Relaxed surfaces of O7CaNa12 (R-3)

Miller indices refer to the conventional cell with roughly a = 10.4 Å, c = 9.3 Å. A slab's termination, or an adsorbate's site, needn't be the most stable one. Unless it was free, the lattice is the bulk crystal's, which may come from another functional.

A (41-50) slab (6 Ca, 72 Na and 42 O atoms), relaxed in r2SCAN+rVV10 with the first 40 atoms held:
120
Lattice="9.3801 0 0 3.1267 15.9088 0 0 0 25.8338" pbc="T T F"
Na 7.433 10.188 11.446
Na 6.736 3.23 11.696
Na 1.947 3.811 11.656
Na 5.074 12.059 11.724
Na 8.898 14.888 11.659
O 9.066 3.517 11.836
O 9.694 10.197 11.791
Na 3.609 1.431 11.896
O 3.127 5.682 11.933
Ca 7.817 5.682 11.933
O 2.813 12.362 11.888
O 6.567 7.846 12.03
Na 2.644 9.933 11.97
O 6.567 14.91 11.978
O 5.94 1.166 12.075
Na 4.306 15.213 12.142
Na 4.306 7.553 12.21
Na 8.898 8.134 12.169
Na 9.863 12.385 12.206
Na 8.2 1.176 12.419
Na 4.306 4.506 13.415
Na 5.771 9.206 13.628
Na 11.327 14.038 13.624
Na 1.947 6.377 13.692
Na 6.736 13.457 13.665
O 6.567 4.516 13.759
O 9.066 13.744 13.804
O 0 0 13.901
Ca 4.69 0 13.901
Na 8.898 4.251 13.938
O 9.066 6.68 13.856
O 3.44 9.229 13.946
Na 3.609 11.658 13.864
O 3.44 2.165 13.998
O 5.94 11.393 14.043
Na 5.771 2.452 14.137
Na 10.56 9.532 14.11
Na 1.18 1.871 14.178
Na 6.736 6.703 14.174
Na 8.2 11.403 14.387
Na 3.496 14.122 6.998
Na 7.506 15.751 7.231
Na 7.692 2.378 7.496
Na 2.261 10.317 7.575
O 5.449 14.962 7.718
Na 8.382 8.13 7.794
O 6.149 0.909 7.91
Na 9.795 12.659 7.89
Na 10.438 5.494 7.979
Na 5.603 5.793 8.041
O 9.778 3.094 8.083
Na 3.852 7.808 8.149
O 6.122 8.223 8.127
O 9.468 10.353 8.182
O 2.711 12.446 8.174
Ca 1.305 0.973 8.328
Na 2.744 3.526 8.257
Na 7.231 10.41 8.257
O 3.286 5.671 8.377
Na 4.955 12.671 8.579
Na 10.425 15.631 9.341
Na 8.617 4.47 9.55
Na 5.164 1.818 9.665
O 9.201 6.743 9.71
O 2.808 9.228 9.721
Na 5.009 9.587 9.692
O 2.823 1.921 9.819
Na 9.966 8.866 9.797
Na 6.892 7.187 9.904
O 0.177 0.02 10.008
O 6.207 11.441 9.956
Ca 10.922 11.375 9.972
Na 5.853 15.466 9.968
O 6.522 4.865 10.098
O 9.72 13.449 10.071
Na 12.041 13.815 10.149
Na 2.136 6.742 10.209
Na 0.447 2.186 10.339
Na 4.359 5.004 10.283
Na 7.555 13.11 10.266
Na 2.679 3.496 15.495
Na 8.148 0.678 15.551
Na 8.078 8.48 15.568
Na 4.117 14.849 15.624
O 5.985 0.816 15.735
Na 3.593 7.775 15.685
O 2.95 5.661 15.826
O 5.913 8.142 15.763
Na 9.78 6.125 15.866
O 9.426 10.15 15.877
Ca 4.711 10.215 15.862
Na 8.742 14.403 15.93
O 9.684 3.761 16.015
Na 5.668 12.725 16.036
Na 10.624 12.004 16.142
O 3.445 12.363 16.113
O 6.432 14.848 16.123
Na 7.343 3.863 16.169
Na 3.89 1.212 16.283
Na 5.208 5.96 16.492
Na 10.679 8.92 17.255
O 9.221 0.011 17.457
Ca 1.821 4.709 17.506
Na 9.762 2.156 17.576
Na 8.402 11.181 17.577
O 3.542 9.144 17.659
O 6.165 11.237 17.652
O 9.512 13.368 17.707
Na 11.782 13.783 17.684
O 2.729 2.587 17.751
Na 10.031 15.797 17.792
Na 2.068 0.188 17.855
O 6.358 4.772 17.924
Na 5.839 8.932 17.943
Na 7.251 13.46 18.04
O 10.185 6.628 18.116
Na 4.814 3.304 18.338
Na 3.993 11.274 18.259
Na 8.127 5.84 18.603
Na 2.757 7.468 18.836

A (41-50) slab (6 Ca, 72 Na and 42 O atoms), relaxed in r2SCAN+rVV10 with the first 64 atoms held:
120
Lattice="9.3801 0 0 3.1267 15.9088 0 0 0 29.3444" pbc="T T F"
Na 6.736 0.294 11.683
Ca 1.563 4.545 11.72
O 6.253 4.545 11.72
O 9.694 6.71 11.817
Na 5.771 8.796 11.757
O 9.694 13.774 11.765
O 9.066 0.03 11.862
Na 7.433 14.077 11.929
Na 7.433 6.416 11.997
Na 2.644 6.997 11.956
Na 3.609 11.248 11.993
Na 1.947 0.039 12.206
Na 7.433 3.37 13.202
Na 8.898 8.069 13.415
Na 5.074 12.901 13.411
O 9.694 3.379 13.546
Na 5.074 5.241 13.479
Na 9.863 12.32 13.452
O 2.813 5.544 13.643
O 2.813 12.608 13.591
Na 2.644 3.115 13.725
O 6.567 8.092 13.733
Na 6.736 10.521 13.651
O 6.253 14.772 13.688
Ca 10.943 14.772 13.688
O 6.567 1.028 13.785
O 9.066 10.257 13.83
Na 8.898 1.316 13.924
Na 4.306 8.395 13.897
Na 4.306 0.735 13.965
Na 9.863 5.567 13.962
Na 11.327 10.266 14.174
Na 7.433 13.597 15.17
Na 5.771 2.388 15.383
Na 6.736 6.639 15.42
Na 1.947 7.22 15.379
Na 5.074 15.468 15.447
O 9.694 13.606 15.514
Na 3.609 4.84 15.619
O 9.066 6.926 15.56
O 12.193 15.771 15.611
O 3.44 2.411 15.702
O 3.127 9.091 15.656
Ca 7.817 9.091 15.656
Na 2.644 13.342 15.693
O 5.94 4.575 15.798
O 6.567 11.255 15.753
Na 1.18 2.714 15.866
Na 4.306 10.962 15.933
Na 8.898 11.543 15.893
Na 9.863 15.794 15.93
Na 8.2 4.585 16.143
Na 4.306 7.915 17.138
Na 8.2 1.538 17.347
Na 3.609 0.957 17.388
Na 1.947 9.786 17.415
Na 5.771 12.615 17.351
O 5.94 1.244 17.528
O 6.567 7.925 17.483
Ca 4.69 3.409 17.625
O 9.38 3.409 17.625
O 9.066 10.089 17.579
Na 3.609 15.067 17.587
Na 8.898 7.66 17.662
Na 5.317 8.884 7.387
Na 3.763 11.413 7.611
O 3.131 9.079 7.832
Na 10.521 9.693 8.165
O 5.875 10.886 8.171
Na 7.869 11.656 8.194
Na 3.499 7.024 8.639
Na 2.275 3.259 9.357
Na 7.211 9.392 9.404
O 5.566 7.954 9.588
O 9.134 10.468 9.635
Na 10.046 5.992 9.653
Ca 4.049 9.735 9.764
O 3.181 11.946 9.773
Na 5.372 12.321 9.843
O 9.649 3.838 9.935
Na 7.575 3.933 10.094
O 2.995 5.361 10.067
Na 10.405 12.243 10.134
Na 5.104 5.972 10.404
Na 4.472 3.384 11.222
Na 12.056 13.858 11.178
Na 0.396 2.013 11.26
Na 10.356 9.077 11.265
O 2.674 2.275 11.562
Na 8.237 11.187 11.595
O 3.292 9.082 11.826
O 6.013 11.429 11.755
O 6.089 14.781 17.519
O 3.367 12.434 17.589
Na 10.523 12.676 17.75
O 3.58 5.679 17.783
Na 1.782 4.571 18.122
Na 5.857 5.941 18.085
Na 8.404 14.786 18.079
Na 6.704 10.005 18.167
Na 1.15 1.983 18.941
Na 8.355 11.62 19.21
O 3.258 2.593 19.277
Na 8.059 4.021 19.251
O 5.985 4.116 19.409
Na 4.008 11.542 19.501
O 6.199 11.917 19.571
Ca 5.331 14.128 19.581
Na 5.588 1.963 19.691
O 9.626 13.395 19.71
O 0.688 0 19.757
Na 11.55 14.471 19.941
Na 3.979 4.696 19.987
Na 2.755 0.93 20.705
Na 10.891 12.207 21.151
O 3.505 12.977 21.173
Na 8.239 14.17 21.179
O 6.249 14.784 21.512
Na 5.617 12.45 21.734
Na 4.063 14.98 21.958

A (01-12) slab (3 Ca, 36 Na and 21 O atoms), relaxed in r2SCAN+rVV10 with the first 24 atoms held:
60
Lattice="6.7773 0 0 0 10.4148 0 0 0 27.8934" pbc="T T F"
Na 3.33 1.427 11.671
O 3.403 9.615 11.823
O 4.599 6.007 11.909
Na 4.672 3.781 12.061
Na 0.872 9.399 12.164
Na 6.305 1.89 12.862
Na 3.095 7.66 12.881
O 2.534 3.064 12.983
O 1.304 6.551 13.622
Na 4.745 9.54 13.674
O 0 0 13.947
Ca 3.389 5.207 13.947
Na 5.874 6.233 13.872
Na 0.903 4.181 14.021
Na 2.032 0.874 14.22
O 5.473 3.863 14.271
O 4.244 7.351 14.91
Na 3.682 2.755 15.012
Na 0.472 8.525 15.031
Na 5.906 1.015 15.73
Na 2.106 6.634 15.832
O 2.179 4.407 15.984
O 3.374 0.8 16.07
Na 3.447 8.988 16.222
Na 4.222 6.819 7.559
Na 1.969 4.232 8.054
O 4.074 4.755 8.239
Na 4.127 2.619 8.804
Na 1.085 7.471 8.979
O 3.449 8.235 9.023
Na 0.322 1.133 9.577
O 2.46 1.485 9.576
Na 5.793 4.52 9.58
O 1.036 5.323 9.745
Na 2.015 9.701 9.779
Na 3.198 5.934 10.031
Ca 4.56 10.175 9.962
O 6.622 9.215 10.099
O 5.457 2.118 10.647
Na 4.94 7.761 10.681
Na 1.653 3.369 10.85
Na 0.324 6.181 11.626
Na 6.453 4.234 16.268
Na 5.124 7.046 17.044
Na 1.838 2.654 17.212
O 1.321 8.297 17.246
O 0.155 1.2 17.794
Ca 2.217 0.24 17.931
Na 3.579 4.48 17.862
Na 4.762 0.713 18.114
O 5.741 5.092 18.149
Na 0.985 5.895 18.314
O 4.317 8.93 18.317
Na 6.455 9.282 18.316
O 3.329 2.179 18.87
Na 5.692 2.944 18.914
Na 2.651 7.795 19.089
O 2.703 5.66 19.654
Na 4.808 6.183 19.84
Na 2.555 3.596 20.335

A (10-11) slab (4 Ca, 48 Na and 28 O atoms), relaxed in r2SCAN+rVV10 with the first 26 atoms held:
80
Lattice="6.7773 0 0 2.4499 13.3314 0 0 0 28.0229" pbc="T T F"
O 2.534 2.995 11.92
O 3.758 9.661 11.92
Na 7.131 6.346 12.787
Na 8.356 13.012 12.787
O 4.599 5.965 12.919
O 5.824 12.631 12.919
Na 3.682 1.487 13.313
Na 4.907 8.153 13.313
O 5.473 2.816 13.426
Na 0.903 3.22 13.429
O 6.698 9.481 13.426
Na 2.128 9.886 13.429
Ca 3.389 4.068 14.011
Ca 4.614 10.734 14.011
Na 5.874 4.916 14.594
O 1.304 5.321 14.597
Na 7.099 11.582 14.594
O 2.529 11.986 14.597
Na 3.095 6.649 14.71
Na 4.32 13.315 14.71
O 2.179 2.171 15.104
O 3.403 8.837 15.104
Na 6.424 1.79 15.236
Na 7.649 8.456 15.236
O 4.244 5.141 16.103
O 5.469 11.807 16.103
Na 8.312 10.429 7.897
Na 7.124 4.222 8.052
Na 3.98 5.216 8.236
O 3.528 10.916 8.346
Na 5.532 11.729 8.336
O 2.358 3.76 8.505
Na 3.313 13.092 8.74
Ca 3.912 2.342 8.873
Na 2.087 7.587 8.976
O 4.177 7.088 9.21
Na 4.791 9.21 9.214
O 2.961 0.463 9.27
O 5.615 3.662 9.544
O 6.97 10.48 9.642
Na 1.309 2.259 9.965
Na 5.877 6.156 10.203
Na 7.096 12.717 10.293
Na 2.693 11.019 10.461
Na 2.05 4.814 10.577
O 6.678 0.21 10.725
O 7.903 6.799 10.773
Na 7.422 8.888 11.242
Na 5.906 2.147 11.337
Na 2.065 0.316 11.432
Na 3.369 7.382 11.37
Na 4.58 4.191 11.579
Na 5.721 10.745 11.564
Na 3.422 10.611 16.444
Na 2.281 4.057 16.459
Na 3.487 1.154 16.591
Na 4.633 7.42 16.653
Na 8.874 12.654 16.686
Na 7.358 5.914 16.78
O 6.876 8.003 17.249
O 5.652 1.261 17.298
Na 5.952 9.988 17.446
Na 5.309 3.783 17.562
Na 0.906 2.085 17.729
Na 2.125 8.646 17.82
Na 6.693 12.543 18.058
O 1.032 4.322 18.381
O 2.387 11.14 18.479
O 2.592 1.008 18.753
Na 3.211 5.592 18.809
O 3.825 7.714 18.813
Na 5.915 7.215 19.047
Ca 4.091 12.46 19.149
Na 4.69 1.709 19.283
O 5.644 11.042 19.518
Na 2.47 3.073 19.687
O 4.474 3.886 19.677
Na 4.023 9.586 19.787
Na 7.656 10.58 19.971
Na 6.468 4.373 20.126

A (11-20) slab (3 Ca, 36 Na and 21 O atoms), relaxed in r2SCAN+rVV10 with the first 26 atoms held:
60
Lattice="6.7773 0 0 -2.4499 8.3222 0 0 0 30.3398" pbc="T T F"
Na -0.753 5.245 11.852
O 0.084 7.358 12.106
Na 3.682 1.066 12.415
Na 1.87 3.095 12.717
O 3.019 5.125 13.026
Na 3.855 7.238 13.28
Na 0.881 6.047 13.743
O 0.079 3.837 13.826
Na 4.649 4.087 14.144
Na 5.906 1.783 14.154
Na 2.032 0.273 14.296
O 3.374 2.123 14.37
O 0 0 15.17
Ca 2.164 4.161 15.17
O 0.954 6.199 15.97
Na 2.295 8.049 16.044
Na -0.322 4.235 16.196
Na -1.578 6.539 16.185
O 4.248 4.486 16.514
Na 3.447 2.276 16.596
Na 0.472 1.084 17.06
O 1.309 3.197 17.314
Na 2.457 5.227 17.622
Na 0.645 7.257 17.925
O 4.244 0.964 18.233
Na 5.08 3.077 18.488
Na 0.814 7.734 7.252
Na 6.062 0.043 7.9
O 4.213 1.335 7.851
Na 4.964 3.289 8.071
Na 2.012 1.789 8.424
O -1.034 7.858 8.519
O 2.181 6.755 8.976
Na 4.292 6.176 9.105
Na 0.182 5.915 9.234
Ca 3.884 0.424 9.874
O 5.48 4.375 9.882
O 2.264 2.079 10.675
Na 1.023 0.099 10.831
Na -0.209 2.516 10.828
Na 3.517 3.913 10.882
O 5.598 0.491 11.427
Na 2.201 6.584 11.368
O -1.271 7.831 18.913
Na 2.127 1.739 18.971
Na 0.81 4.409 19.458
Na 4.537 5.806 19.512
Na 3.305 8.223 19.509
O 2.064 6.244 19.664
O -1.152 3.947 20.458
Ca 0.444 7.898 20.465
Na 4.145 2.408 21.106
Na 0.036 2.147 21.234
O 2.147 1.567 21.363
O 5.362 0.464 21.821
Na 2.315 6.533 21.916
Na -0.636 5.033 22.269
Na -1.735 8.279 22.44
O 0.114 6.987 22.489
Na 3.514 0.589 23.088
